Relaxed structures: P-3m1 NiTe2(0001) on Fd-3m Si(111)

1 cell of NiTe2(0001) on 1 of Si(111), with [1-210] along [10-1]; the film is strained by −0.2% and −0.2% in the plane and +0.4% along its normal. The learned potential PET-MAD placed the film on the substrate, for up to three pairs of terminations. DFT then relaxed up to 6 Å on each side of the interface, with the rest of the substrate held and the rest of the film rigid, and the same atoms of each slab alone.

The slab of Fd-3m Si(111) alone (1 H and 16 Si atoms), relaxed in r2SCAN+rVV10:
17
Lattice="3.8403 0 0 -1.9202 3.3258 0 0 0 38.4" pbc="T T F"
H 0.012 0.006 7.166
Si 0.009 0.004 8.66
Si 1.928 1.111 9.416
Si 1.929 1.112 11.765
Si 0.01 2.22 12.545
Si 0 2.217 14.892
Si 0 0 15.676
Si 0 0 18.027
Si 1.92 1.109 18.811
Si 1.92 1.109 21.163
Si 0 2.217 21.947
Si 0 2.217 24.298
Si 0 0 25.082
Si 1.92 3.321 27.444
Si 1.919 1.104 28.219
Si 1.901 1.108 30.596
Si -0.022 2.217 31.205

The strained slab of P-3m1 NiTe2(0001) alone (3 Ni and 6 Te atoms), relaxed in r2SCAN+rVV10:
9
Lattice="3.8403 0 0 -1.9202 3.3258 0 0 0 26.88" pbc="T T F"
Te -0.016 2.209 6.778
Ni 1.904 1.099 8.11
Te 1.902 3.318 9.394
Te -0.013 2.214 12.132
Ni 1.907 1.105 13.44
Te 1.907 3.322 14.747
Te -0.009 2.21 17.487
Ni 1.913 1.102 18.77
Te 1.911 3.319 20.102
